Relaxed point defects in Li2BeSi2Te2Se4 (Fdd2)

Each is one defect in a periodic cell, named by the atoms that it adds and removes. Nearby atoms may have rearranged, and its site needn't be the most stable one. Unless it was free, the lattice is the bulk crystal's, which may come from another functional.

One Se vacancy (Be6Li12Se23Si12Te12, charge +2), loosely relaxed in r2SCAN:
65
Lattice="0 0 -10.0993 0 12.6199 -5.0496 12.6853 0 -5.0496" pbc="T T T"
Li 10.809 10.55 -17.572
Se 10.842 8.158 -16.658
Se 6.544 12.405 -16.49
Be 8.471 12.596 -15.384
Li 8.752 8.322 -15.164
Li 12.214 4.265 -15.045
Te 4.172 10.611 -14.359
Te 8.436 2.029 -14.262
Se 12.417 1.826 -14.096
Se 0.22 10.642 -14.134
Se 8.716 10.711 -14.148
Se 8.297 6.084 -14.007
Se 4.425 6.525 -13.969
Be 6.374 6.34 -12.897
Si 10.509 1.984 -12.806
Si 2.139 10.642 -12.841
Si 10.578 10.594 -12.84
Li 6.601 10.564 -12.697
Li 6.192 2.067 -12.491
Te 10.531 4.292 -11.77
Te 2.084 4.343 -11.662
Te 2.15 8.38 -11.725
Te 10.59 8.354 -11.699
Se 6.136 4.466 -11.63
Se 6.597 8.206 -11.627
Se 2.279 12.422 -11.473
Se 10.788 12.453 -11.543
Se 10.434 0.243 -11.38
Be 4.244 12.564 -10.461
Si 12.647 4.366 -10.39
Si 4.293 4.388 -10.319
Si 0.039 8.264 -10.322
Si 8.464 8.28 -10.31
Li 4.55 8.387 -10.083
Li 8.158 4.299 -10.047
Be 12.174 12.465 -9.922
Te 4.164 2.062 -9.293
Te 0.029 10.546 -9.171
Te 8.472 10.562 -9.201
Se 8.182 1.871 -9.129
Se 4.45 10.795 -9.059
Se 0.221 6.478 -8.962
Se 12.528 6.043 -8.905
Se 4.096 6.131 -8.925
Se 8.633 6.519 -8.916
Si 6.292 1.943 -7.851
Be 2.144 6.281 -7.852
Be 10.567 6.29 -7.832
Si 6.365 10.652 -7.792
Li 1.839 2.027 -7.569
Li 10.229 2.059 -7.602
Li 2.421 10.371 -7.587
Te 6.333 4.231 -6.739
Te 6.338 8.371 -6.69
Se 1.877 4.408 -6.592
Se 10.312 4.398 -6.586
Se 6.174 0.178 -6.455
Se 2.333 8.112 -6.541
Si 8.428 4.31 -5.288
Si 4.235 8.274 -5.281
Li 4.039 4.387 -5.168
Li 0.271 8.253 -5.03
Te 0.087 2.011 -4.267
Se 4.145 1.887 -4.044
Si 2.247 2.587 -3.207

One Se vacancy (Be6Li12Se23Si12Te12, charge -2), relaxed in r2SCAN:
65
Lattice="0 0 -10.0993 0 12.6199 -5.0496 12.6853 0 -5.0496" pbc="T T T"
Li 10.768 10.511 -17.775
Se 10.778 8.243 -16.573
Se 6.577 12.398 -16.628
Be 8.47 12.556 -15.416
Si 12.667 8.406 -15.263
Li 12.479 4.187 -15.165
Be 12.279 0.055 -14.966
Li 8.843 8.427 -14.889
Te 4.176 10.618 -14.325
Te 8.557 2.026 -14.203
Se 0.231 10.724 -14.222
Se 8.154 6.066 -14.083
Se 4.329 6.573 -14.007
Te 12.562 10.55 -13.955
Se 8.705 10.82 -14.038
Se 12.567 1.902 -13.899
Be 6.268 6.254 -12.907
Li 6.064 1.995 -12.787
Si 2.102 10.647 -12.844
Li 6.633 10.488 -12.658
Si 10.613 1.99 -12.636
Si 10.387 10.679 -12.336
Te 2.089 4.092 -11.854
Te 10.526 7.763 -11.879
Te 10.532 4.459 -11.817
Se 6.047 4.361 -11.671
Te 2.071 8.401 -11.7
Se 6.584 8.077 -11.618
Se 10.386 0.06 -11.464
Se 2.291 12.369 -11.418
Si 4.135 4.301 -10.398
Si 8.567 8.063 -10.399
Si 12.632 4.502 -10.319
Li 8.161 4.341 -10.153
Li 4.504 8.342 -10.135
Te 8.577 10.512 -9.507
Se 8.176 1.905 -9.206
Te 4.138 2.064 -9.195
Se 4.542 10.748 -9.138
Se 4.079 6.082 -8.997
Se 0.259 6.492 -9.043
Se 12.534 6.212 -8.832
Se 8.569 6.476 -8.778
Si 6.319 1.93 -7.874
Be 2.151 6.374 -7.894
Si 6.498 10.623 -7.922
Li 10.337 2.239 -7.804
Be 10.568 6.352 -7.771
Li 2.421 10.705 -7.615
Li 1.82 2.11 -7.181
Te 6.339 4.17 -6.696
Se 2.387 8.276 -6.66
Te 6.416 8.397 -6.663
Se 11.101 0.246 -6.562
Se 6.206 0.144 -6.511
Se 10.373 4.452 -6.522
Se 1.868 4.601 -6.542
Be 4.303 0.02 -5.365
Si 8.458 4.257 -5.279
Li 0.14 8.295 -5.268
Si 4.25 8.325 -5.332
Li 3.911 4.307 -5.022
Te 0.05 2.191 -4.295
Se 4.007 1.901 -4.208
Si 2.155 1.615 -2.728

One Se vacancy (Be6Li12Se23Si12Te12, charge +1, atomic moments summing to 0.5 μB), loosely relaxed in r2SCAN:
65
Lattice="0 0 -10.0993 0 12.6199 -5.0496 12.6853 0 -5.0496" pbc="T T T"
Li 10.804 10.548 -17.619
Se 10.835 8.178 -16.657
Se 6.537 12.425 -16.499
Be 8.474 12.611 -15.409
Li 12.388 4.267 -15.174
Li 8.752 8.324 -15.154
Te 8.444 2.05 -14.268
Te 4.166 10.611 -14.349
Se 8.716 10.722 -14.155
Se 12.431 1.842 -14.101
Se 0.231 10.66 -14.143
Se 8.285 6.089 -14.011
Se 4.416 6.534 -13.984
Be 6.36 6.316 -12.896
Si 10.52 1.986 -12.81
Si 10.572 10.613 -12.835
Si 2.139 10.666 -12.825
Li 6.599 10.565 -12.703
Li 6.098 2.058 -12.591
Te 2.133 4.303 -11.744
Te 10.562 4.258 -11.712
Te 2.147 8.387 -11.729
Te 10.588 8.367 -11.704
Se 6.114 4.453 -11.626
Se 6.594 8.198 -11.633
Se 10.769 12.467 -11.529
Se 10.417 0.206 -11.439
Se 2.288 12.431 -11.448
Si 4.238 4.388 -10.331
Si 0.034 8.277 -10.317
Si 8.461 8.278 -10.316
Li 8.148 4.291 -10.071
Li 4.544 8.384 -10.085
Be 12.191 12.489 -9.935
Te 4.169 2.073 -9.27
Te 0.013 10.559 -9.172
Te 8.457 10.555 -9.207
Se 8.195 1.877 -9.134
Se 4.458 10.792 -9.069
Se 0.191 6.496 -8.953
Se 4.078 6.141 -8.933
Se 12.523 6.09 -8.923
Se 8.636 6.517 -8.924
Si 6.305 1.945 -7.852
Be 2.128 6.292 -7.864
Be 10.578 6.3 -7.833
Si 6.357 10.664 -7.787
Li 10.303 2.086 -7.664
Li 2.426 10.426 -7.585
Li 1.844 2.04 -7.538
Te 6.332 4.225 -6.731
Te 6.346 8.383 -6.687
Se 1.873 4.426 -6.595
Se 10.329 4.413 -6.584
Se 2.34 8.141 -6.56
Se 6.171 0.169 -6.479
Be 4.261 0.02 -5.347
Si 0.006 4.336 -5.278
Si 8.435 4.321 -5.301
Si 4.235 8.284 -5.286
Li 3.959 4.336 -5.101
Li 0.282 8.278 -5.05
Te 0.062 2.043 -4.18
Se 4.113 1.937 -4.127
Si 2.234 2.098 -2.842

One Te vacancy (Be6Li12Se24Si12Te11, charge +2), loosely relaxed in r2SCAN:
65
Lattice="0 0 -10.0993 0 12.6199 -5.0496 12.6853 0 -5.0496" pbc="T T T"
Li 10.854 10.562 -17.834
Se 10.857 8.233 -16.74
Se 6.555 12.481 -16.406
Be 8.523 12.55 -15.332
Li 8.781 8.373 -15.231
Li 12.132 4.343 -14.852
Te 4.257 10.52 -14.303
Se 12.386 1.861 -14.213
Se 0.302 10.731 -14.199
Se 8.725 10.691 -14.116
Se 8.311 6.169 -13.968
Se 4.433 6.437 -14.048
Si 10.507 1.861 -12.941
Be 6.353 6.348 -12.944
Si 2.159 10.61 -12.88
Si 10.618 10.614 -12.834
Li 5.984 1.952 -12.65
Li 6.666 10.492 -12.62
Te 10.445 4.146 -11.79
Te 1.94 4.197 -11.652
Te 2.15 8.348 -11.745
Te 10.569 8.357 -11.689
Se 6.065 4.371 -11.616
Se 6.536 8.147 -11.589
Se 10.385 0.129 -11.54
Se 2.284 12.359 -11.464
Se 10.824 12.397 -11.458
Si 4.096 4.764 -10.67
Si 12.626 4.303 -10.416
Si 0.029 8.339 -10.361
Si 8.44 8.311 -10.321
Li 4.51 8.488 -10.028
Li 8.029 4.257 -9.811
Te 8.395 10.63 -9.251
Te 0.032 10.59 -9.189
Se 12.53 6.048 -9.004
Se 0.149 6.58 -8.953
Se 4.446 10.838 -9.001
Se 8.46 1.804 -8.924
Se 4.063 6.094 -8.932
Se 8.648 6.555 -8.919
Be 2.048 6.331 -7.875
Be 10.608 6.35 -7.876
Si 6.351 10.73 -7.739
Li 10.571 2.07 -7.502
Li 2.387 10.612 -7.46
Li 1.408 1.896 -7.294
Si 7.171 1.793 -7.074
Se 5.73 0.176 -6.892
Te 6.362 4.164 -6.803
Se 1.806 4.391 -6.702
Te 6.35 8.403 -6.708
Se 10.34 4.501 -6.57
Se 2.362 8.154 -6.59
Be 0.087 12.592 -5.356
Be 4.18 0.02 -5.256
Si 8.426 4.5 -5.343
Si 4.241 8.245 -5.296
Li 3.887 4.297 -5.198
Li 0.309 8.327 -5.047
Te 8.327 2.124 -4.382
Te 0.037 2.011 -4.25
Se 4.006 1.961 -4.121
Si 2.143 1.949 -2.813
Se 2.087 0.305 -1.286

One Te vacancy (Be6Li12Se24Si12Te11, charge -2), loosely relaxed in r2SCAN:
65
Lattice="0 0 -10.0993 0 12.6199 -5.0496 12.6853 0 -5.0496" pbc="T T T"
Li 10.863 10.591 -17.694
Se 10.832 8.201 -16.7
Se 6.508 12.468 -16.505
Li 12.469 4.294 -15.282
Li 8.739 8.34 -15.159
Te 4.256 10.548 -14.253
Se 12.447 1.922 -14.17
Se 8.721 10.745 -14.166
Se 0.253 10.776 -14.157
Se 8.268 6.114 -14.015
Se 4.4 6.5 -13.964
Si 10.543 1.992 -12.887
Be 6.35 6.242 -12.852
Si 2.139 10.685 -12.856
Si 10.585 10.674 -12.85
Li 6.09 2.124 -12.666
Li 6.653 10.635 -12.557
Te 2.134 4.283 -11.772
Te 10.549 4.231 -11.705
Te 2.137 8.421 -11.715
Te 10.585 8.415 -11.695
Se 6.07 4.425 -11.583
Se 6.597 8.192 -11.633
Se 10.388 0.199 -11.528
Se 2.367 12.486 -11.529
Se 10.784 12.454 -11.481
Be 8.468 0.066 -10.362
Be 4.313 12.591 -10.359
Si 0.013 8.271 -10.32
Si 8.451 8.274 -10.311
Si 4.204 4.05 -10.065
Li 8.053 4.168 -10.053
Li 4.554 8.34 -10.059
Te 12.68 2.053 -9.215
Te 8.448 10.529 -9.16
Te 0.029 10.551 -9.193
Se 8.182 1.817 -9.067
Se 12.506 6.117 -8.982
Se 3.959 6.174 -9.027
Se 8.637 6.485 -8.965
Se 4.425 10.732 -9.037
Se 0.14 6.512 -8.932
Si 5.978 1.757 -8.021
Be 2.139 6.334 -7.87
Be 10.574 6.294 -7.868
Si 6.319 10.678 -7.761
Li 1.879 2.069 -7.678
Li 10.208 2.061 -7.615
Li 2.401 10.625 -7.464
Te 6.305 4.149 -6.798
Te 6.34 8.388 -6.674
Se 1.896 4.437 -6.591
Se 10.314 4.451 -6.595
Se 2.341 8.2 -6.539
Se 6.256 0.154 -6.28
Si 8.361 4.366 -5.359
Si 0.006 4.318 -5.291
Si 4.235 8.256 -5.254
Li 4.037 4.263 -5.079
Li 0.297 8.368 -5.023
Te 8.458 2.083 -4.224
Se 3.979 1.87 -4.054
Si 2.109 2.039 -2.729
Se 2.013 0.274 -1.289
Be 0.045 0.043 -0.278

One Te vacancy (Be6Li12Se24Si12Te11, charge +1, atomic moments summing to 0.5 μB), loosely relaxed in r2SCAN:
65
Lattice="0 0 -10.0993 0 12.6199 -5.0496 12.6853 0 -5.0496" pbc="T T T"
Li 10.841 10.572 -17.823
Se 10.836 8.229 -16.703
Se 6.541 12.451 -16.447
Be 8.512 12.562 -15.365
Li 8.753 8.358 -15.18
Li 12.134 4.309 -14.874
Te 4.266 10.5 -14.286
Se 12.394 1.863 -14.156
Se 0.287 10.728 -14.211
Se 8.695 10.708 -14.094
Se 8.338 6.123 -13.959
Se 4.442 6.444 -14.03
Be 6.382 6.34 -12.951
Si 10.51 1.906 -12.855
Si 2.146 10.622 -12.885
Si 10.6 10.632 -12.833
Li 6.059 1.952 -12.69
Li 6.666 10.607 -12.503
Te 2.139 8.356 -11.755
Te 10.509 4.187 -11.712
Te 10.577 8.371 -11.7
Te 1.977 4.172 -11.637
Se 6.058 4.383 -11.641
Se 6.559 8.157 -11.608
Se 10.403 0.117 -11.506
Se 10.808 12.431 -11.481
Se 2.203 12.326 -11.419
Si 4.099 4.777 -10.683
Si 12.677 4.346 -10.375
Si 0.027 8.329 -10.352
Si 8.455 8.292 -10.323
Li 4.521 8.475 -10.06
Li 8.012 4.27 -9.831
Te 8.395 10.613 -9.283
Te 0.025 10.565 -9.168
Se 8.337 1.835 -9.082
Se 12.557 6.09 -8.955
Se 0.17 6.553 -8.966
Se 4.445 10.821 -9.044
Se 4.077 6.107 -8.945
Se 8.668 6.546 -8.916
Be 2.069 6.328 -7.869
Be 10.618 6.335 -7.843
Si 6.343 10.707 -7.772
Li 10.42 2.059 -7.626
Li 2.405 10.614 -7.473
Li 1.415 1.913 -7.253
Se 5.562 0.275 -7.057
Si 7.198 1.77 -7.087
Te 6.374 4.189 -6.813
Se 1.862 4.411 -6.661
Te 6.344 8.392 -6.711
Se 10.339 4.464 -6.573
Se 2.359 8.159 -6.595
Be 4.175 0.012 -5.329
Si 8.419 4.415 -5.32
Si 4.238 8.241 -5.295
Li 3.986 4.277 -5.197
Li 0.3 8.333 -5.061
Te 8.402 2.044 -4.276
Te 0.048 2.043 -4.227
Se 4.019 1.927 -4.116
Si 2.16 1.941 -2.802
Se 2.066 0.287 -1.287
Be 0.06 0.001 -0.291

One Te vacancy (Be6Li12Se24Si12Te11, charge -1, atomic moments summing to 0.6 μB), relaxed in r2SCAN:
65
Lattice="0 0 -10.0993 0 12.6199 -5.0496 12.6853 0 -5.0496" pbc="T T T"
Li 10.838 10.59 -17.684
Se 10.824 8.188 -16.674
Se 6.478 12.477 -16.518
Li 12.437 4.275 -15.218
Li 8.732 8.347 -15.136
Se 12.402 1.884 -14.186
Te 4.248 10.529 -14.246
Se 0.237 10.73 -14.152
Se 8.69 10.771 -14.154
Se 8.276 6.097 -13.985
Se 4.399 6.486 -13.961
Si 10.521 1.969 -12.879
Be 6.342 6.262 -12.853
Si 2.125 10.657 -12.858
Si 10.574 10.668 -12.862
Li 6.096 2.098 -12.682
Li 6.632 10.671 -12.551
Te 10.591 4.24 -11.739
Te 2.136 8.39 -11.72
Te 10.579 8.402 -11.725
Te 2.232 4.17 -11.569
Se 6.142 4.401 -11.572
Se 6.586 8.191 -11.631
Se 10.373 0.206 -11.483
Se 10.783 12.44 -11.489
Se 2.275 12.455 -11.511
Be 8.426 0.065 -10.374
Si 0.021 8.263 -10.319
Si 8.46 8.289 -10.33
Li 8.207 4.261 -10.133
Si 4.391 4.028 -10.038
Li 4.552 8.302 -10.042
Te 0.012 10.54 -9.202
Te 8.432 10.575 -9.219
Se 8.154 1.915 -9.141
Se 4.461 10.765 -9.129
Se 4.039 6.063 -8.953
Se 8.669 6.514 -8.964
Se 12.555 6.076 -8.922
Se 0.178 6.496 -8.936
Si 6.037 2.094 -8.108
Be 2.15 6.281 -7.853
Be 10.598 6.301 -7.846
Si 6.316 10.694 -7.794
Li 1.68 2.024 -7.563
Li 10.183 2.047 -7.594
Li 2.422 10.59 -7.538
Te 6.317 4.313 -6.756
Te 6.339 8.406 -6.694
Se 1.898 4.4 -6.577
Se 10.319 4.437 -6.583
Se 2.359 8.167 -6.566
Se 6.077 0.339 -6.536
Be 4.232 0.045 -5.371
Si 0.016 4.299 -5.263
Si 8.393 4.355 -5.327
Si 4.24 8.246 -5.261
Be 0.039 12.611 -5.328
Li 4.006 4.265 -5.074
Li 0.3 8.323 -5.033
Te 8.436 2.062 -4.23
Te 0.006 2.046 -4.111
Se 3.976 1.883 -4.049
Si 2.134 1.986 -2.685
Se 2.016 0.2 -1.291

One Be vacancy (Be5Li12Se24Si12Te12, charge -2), loosely relaxed in r2SCAN:
65
Lattice="0 0 -10.0993 0 12.6199 -5.0496 12.6853 0 -5.0496" pbc="T T T"
Li 11.006 10.648 -17.675
Se 10.854 8.19 -16.683
Se 6.49 12.462 -16.544
Be 8.432 12.616 -15.447
Li 8.75 8.329 -15.229
Li 12.424 4.205 -15.149
Se 8.627 10.686 -14.269
Te 8.429 2.113 -14.213
Te 4.248 10.492 -14.206
Te 12.644 10.51 -14.236
Se 12.342 1.907 -14.129
Se 0.337 10.706 -14.124
Se 8.269 6.131 -14.024
Se 4.427 6.481 -14.035
Be 6.345 6.308 -12.885
Si 10.469 10.686 -12.883
Si 10.58 2.059 -12.815
Si 2.1 10.564 -12.811
Li 6.034 2.072 -12.673
Li 6.644 10.55 -12.666
Te 2.161 4.261 -11.795
Te 10.521 8.363 -11.793
Te 10.488 4.291 -11.604
Se 6.126 4.438 -11.589
Se 6.557 8.181 -11.587
Te 2.199 8.333 -11.602
Se 10.363 0.246 -11.459
Se 10.751 12.322 -11.495
Se 2.323 12.381 -11.462
Si 4.207 4.33 -10.331
Si 12.652 4.363 -10.296
Si 0.031 8.252 -10.298
Si 8.475 8.29 -10.327
Li 8.146 4.276 -9.986
Li 4.539 8.345 -9.978
Te 4.21 2.048 -9.211
Te 8.478 10.569 -9.201
Se 8.215 1.858 -9.097
Se 4.471 10.771 -9.103
Se 4.051 6.069 -8.898
Se 12.535 6.157 -8.925
Se 0.154 6.458 -8.932
Se 8.638 6.545 -8.905
Si 6.33 1.947 -7.82
Be 2.088 6.294 -7.837
Be 10.598 6.322 -7.835
Si 6.352 10.684 -7.818
Li 1.675 1.975 -7.582
Li 10.298 1.917 -7.503
Li 2.381 10.708 -7.514
Te 6.351 4.239 -6.726
Te 6.332 8.395 -6.723
Se 1.829 4.429 -6.583
Se 10.327 4.425 -6.592
Se 2.355 8.196 -6.599
Se 6.195 0.168 -6.449
Be 4.254 0.014 -5.35
Si 8.448 4.338 -5.288
Si 4.233 8.275 -5.293
Li 3.934 4.298 -5.144
Li 0.26 8.412 -5.049
Se 4.051 1.949 -4.18
Te 0.03 2.102 -4.141
Si 2.215 1.941 -2.791
Se 1.971 0.306 -1.399

One Be vacancy (Be5Li12Se24Si12Te12, charge -1, atomic moments summing to 0.6 μB), loosely relaxed in r2SCAN:
65
Lattice="0 0 -10.0993 0 12.6199 -5.0496 12.6853 0 -5.0496" pbc="T T T"
Li 11.036 10.653 -17.638
Se 10.863 8.194 -16.683
Se 6.521 12.468 -16.528
Li 8.775 8.352 -15.195
Li 12.387 4.231 -15.14
Te 8.437 2.101 -14.257
Te 4.246 10.52 -14.255
Se 8.683 10.74 -14.192
Se 12.336 1.931 -14.124
Se 0.343 10.676 -14.111
Se 8.261 6.131 -14.033
Se 4.429 6.496 -14.041
Be 6.344 6.313 -12.892
Si 10.587 10.652 -12.912
Si 10.562 2.073 -12.825
Si 2.121 10.547 -12.818
Li 6.059 2.076 -12.665
Li 6.619 10.558 -12.667
Te 2.12 4.254 -11.785
Te 10.56 8.367 -11.785
Te 10.454 4.309 -11.622
Se 6.113 4.437 -11.602
Se 6.568 8.192 -11.6
Te 2.238 8.323 -11.598
Se 10.37 0.262 -11.464
Se 11.075 12.342 -11.525
Se 2.317 12.366 -11.467
Be 8.459 0.021 -10.376
Be 4.225 12.609 -10.377
Si 4.199 4.319 -10.343
Si 12.628 4.388 -10.332
Si 0.056 8.22 -10.327
Si 8.482 8.302 -10.341
Li 8.121 4.277 -9.971
Li 4.576 8.341 -9.947
Te 12.644 2.111 -9.253
Te 0.033 10.497 -9.25
Te 4.17 2.035 -9.232
Te 8.524 10.581 -9.22
Se 8.208 1.858 -9.062
Se 4.482 10.772 -9.065
Se 4.045 6.059 -8.917
Se 12.533 6.145 -8.922
Se 0.157 6.46 -8.925
Se 8.648 6.553 -8.929
Si 6.295 1.93 -7.818
Be 2.095 6.278 -7.843
Be 10.593 6.334 -7.844
Si 6.393 10.705 -7.818
Li 1.656 1.968 -7.562
Li 10.296 1.962 -7.472
Li 2.381 10.657 -7.487
Te 6.303 4.222 -6.719
Te 6.37 8.413 -6.724
Se 1.826 4.418 -6.582
Se 10.306 4.441 -6.6
Se 2.374 8.179 -6.609
Se 6.165 0.167 -6.426
Si 8.424 4.345 -5.306
Si 4.253 8.279 -5.31
Li 3.902 4.272 -5.085
Li 0.298 8.382 -5.036
Se 3.996 1.886 -4.087
Si 2.089 1.97 -2.815
Se 1.623 0.275 -1.433

One Si vacancy (Be6Li12Se24Si11Te12, charge -4), loosely relaxed in r2SCAN:
65
Lattice="0 0 -10.0993 0 12.6199 -5.0496 12.6853 0 -5.0496" pbc="T T T"
Li 10.869 10.508 -17.945
Se 10.826 8.215 -16.713
Se 6.628 12.405 -16.497
Li 12.404 4.287 -15.179
Li 8.73 8.339 -15.138
Se 0.346 10.731 -14.269
Se 12.492 1.897 -14.235
Te 4.369 10.561 -14.177
Se 8.769 10.724 -14.149
Se 4.42 6.53 -13.936
Se 8.369 6.187 -13.831
Si 10.577 1.94 -12.956
Si 2.18 10.692 -12.886
Be 6.375 6.319 -12.844
Si 10.595 10.632 -12.829
Li 6.017 2.047 -12.506
Li 6.952 10.782 -12.209
Te 10.583 4.187 -11.79
Te 2.001 4.303 -11.839
Te 2.119 8.397 -11.776
Se 10.525 0.049 -11.738
Se 6.034 4.477 -11.599
Se 6.595 8.218 -11.615
Te 10.612 8.391 -11.633
Se 2.208 12.399 -11.453
Se 10.777 12.428 -11.475
Be 8.689 0.113 -10.433
Si 4.09 4.278 -10.354
Si 12.669 4.295 -10.41
Be 4.297 12.519 -10.449
Si 8.448 8.228 -10.285
Si 0.02 8.302 -10.343
Li 4.518 8.4 -10.106
Se 8.574 1.867 -9.353
Te 8.386 10.534 -9.25
Te 12.62 2.083 -9.174
Li 6.92 3.567 -9.205
Te 0.048 10.549 -9.153
Te 4.414 2.227 -9.088
Se 3.963 6.177 -9.062
Se 12.455 6.101 -9.042
Se 8.632 6.411 -9.019
Se 0.157 6.534 -8.951
Se 4.385 10.7 -8.981
Be 2.138 6.301 -7.859
Be 10.541 6.273 -7.888
Li 2.034 2.031 -7.75
Si 6.31 10.65 -7.753
Li 10.038 2.07 -7.494
Li 2.395 10.571 -7.438
Te 6.354 8.322 -6.719
Se 5.945 0.272 -6.575
Se 1.925 4.419 -6.579
Te 6.366 4.443 -6.642
Se 10.329 4.516 -6.522
Se 2.38 8.158 -6.528
Si 8.369 4.508 -5.274
Si 4.277 8.291 -5.228
Li 4.095 4.236 -5.087
Li 0.336 8.325 -5.035
Te 8.443 2.14 -4.251
Se 3.986 1.854 -4.053
Si 2.1 2.015 -2.805
Se 1.956 0.237 -1.405
Be 0.046 0.042 -0.325

One Si vacancy (Be6Li12Se24Si11Te12, charge -3, atomic moments summing to 0.6 μB), relaxed in r2SCAN:
65
Lattice="0 0 -10.0993 0 12.6199 -5.0496 12.6853 0 -5.0496" pbc="T T T"
Li 10.857 10.476 -17.925
Se 10.805 8.173 -16.704
Se 6.648 12.36 -16.499
Li 12.357 4.261 -15.12
Li 8.72 8.341 -15.142
Se 12.522 1.871 -14.192
Te 8.483 2.04 -14.204
Te 4.33 10.596 -14.171
Se 0.324 10.74 -14.221
Se 8.758 10.727 -14.135
Se 8.282 6.113 -13.974
Se 4.405 6.531 -14.022
Si 10.646 1.901 -12.871
Be 6.339 6.345 -12.904
Si 10.589 10.617 -12.814
Si 2.161 10.719 -12.845
Li 6.057 2.058 -12.357
Li 6.908 10.925 -12.297
Te 10.608 4.177 -11.776
Te 1.984 4.342 -11.813
Te 2.112 8.416 -11.759
Se 10.575 0.008 -11.659
Se 6.6 8.249 -11.674
Te 10.593 8.349 -11.653
Se 5.99 4.539 -11.637
Se 10.774 12.423 -11.477
Se 2.247 12.462 -11.442
Be 8.705 0.089 -10.419
Si 4.072 4.344 -10.359
Si 8.428 8.194 -10.309
Si 0.004 8.28 -10.34
Li 4.513 8.385 -10.14
Se 8.483 1.861 -9.38
Li 7.122 3.829 -9.394
Te 8.406 10.515 -9.294
Te 12.663 2.082 -9.214
Te 4.366 2.24 -9.191
Te 0.024 10.525 -9.163
Se 4.432 10.742 -9.083
Se 12.418 6.117 -9.015
Se 4.015 6.184 -8.991
Se 8.575 6.39 -8.988
Se 0.174 6.52 -8.946
Be 10.501 6.229 -7.855
Be 2.145 6.339 -7.843
Si 6.33 10.658 -7.808
Li 10.147 2.045 -7.677
Li 2.034 2.083 -7.749
Li 2.406 10.605 -7.553
Te 6.352 3.767 -6.663
Te 6.331 8.355 -6.708
Se 1.936 4.462 -6.565
Se 10.302 4.419 -6.53
Se 2.361 8.229 -6.549
Se 6.055 0.489 -6.365
Be 4.28 0.078 -5.288
Si 0.001 4.327 -5.336
Si 8.361 4.311 -5.268
Si 4.252 8.337 -5.251
Li 4.083 4.252 -5.117
Li 0.327 8.334 -5.021
Se 4.001 1.922 -3.957
Si 2.08 2.041 -2.752
Se 1.939 0.226 -1.412
Be 0.038 0.021 -0.303

One interstitial Se atom (Be6Li12Se25Si12Te12, charge -2), loosely relaxed in r2SCAN:
67
Lattice="0 0 -10.0993 0 12.6199 -5.0496 12.6853 0 -5.0496" pbc="T T T"
Li 10.804 10.571 -17.88
Se 7.241 12.523 -17.249
Se 10.699 8.187 -16.688
Se 4.075 11.772 -16.049
Be 8.564 12.598 -15.463
Si 12.553 8.304 -15.362
Li 8.633 8.439 -15.2
Li 12.406 4.319 -15.065
Te 8.431 2.14 -14.27
Se 0.319 10.815 -14.262
Se 12.437 1.92 -14.181
Te 12.644 10.569 -14.231
Se 8.278 6.15 -14.131
Se 4.439 6.275 -14.064
Se 8.635 10.774 -14.117
Te 4.465 9.936 -13.418
Be 6.372 6.168 -12.962
Si 10.558 2.003 -12.882
Si 2.109 10.697 -12.82
Si 10.533 10.669 -12.827
Te 10.553 4.346 -11.903
Te 10.686 8.298 -11.934
Li 5.194 1.344 -11.819
Li 7.239 10.65 -11.841
Se 6.087 4.299 -11.697
Te 2.068 4.378 -11.675
Se 6.771 8.007 -11.704
Te 1.967 8.444 -11.678
Se 10.57 0.248 -11.458
Se 2.23 12.532 -11.505
Se 10.5 12.433 -11.411
Si 12.665 4.539 -10.479
Li 4.593 8.436 -10.456
Si 4.261 4.484 -10.363
Si 8.653 8.09 -10.387
Li 8.201 4.169 -10.267
Te 12.64 2.296 -9.374
Se 4.543 10.731 -9.317
Se 8.245 1.853 -9.152
Te 4.206 2.241 -9.184
Te 8.444 10.189 -9.196
Se 4.151 6.288 -9.024
Se 8.761 6.282 -9.042
Se 12.574 6.258 -9.031
Se 0.269 6.534 -8.96
Be 10.633 6.301 -7.895
Be 2.23 6.447 -7.869
Si 6.38 1.998 -7.837
Li 1.779 2.113 -7.606
Li 10.324 2.051 -7.622
Li 2.546 10.663 -7.631
Si 5.606 10.962 -7.248
Te 6.45 4.288 -6.78
Se 1.906 4.525 -6.681
Te 6.321 8.555 -6.73
Se 10.477 4.435 -6.611
Se 2.44 8.253 -6.516
Se 6.096 0.295 -6.414
Be 12.464 0.102 -5.352
Be 4.134 0.048 -5.295
Si 8.572 4.358 -5.349
Li 4.049 4.16 -5.223
Si 4.331 8.169 -5.185
Li 0.284 8.461 -5.19
Se 3.95 1.908 -3.966
Si 1.976 2.185 -2.842
Se 1.346 0.327 -1.818
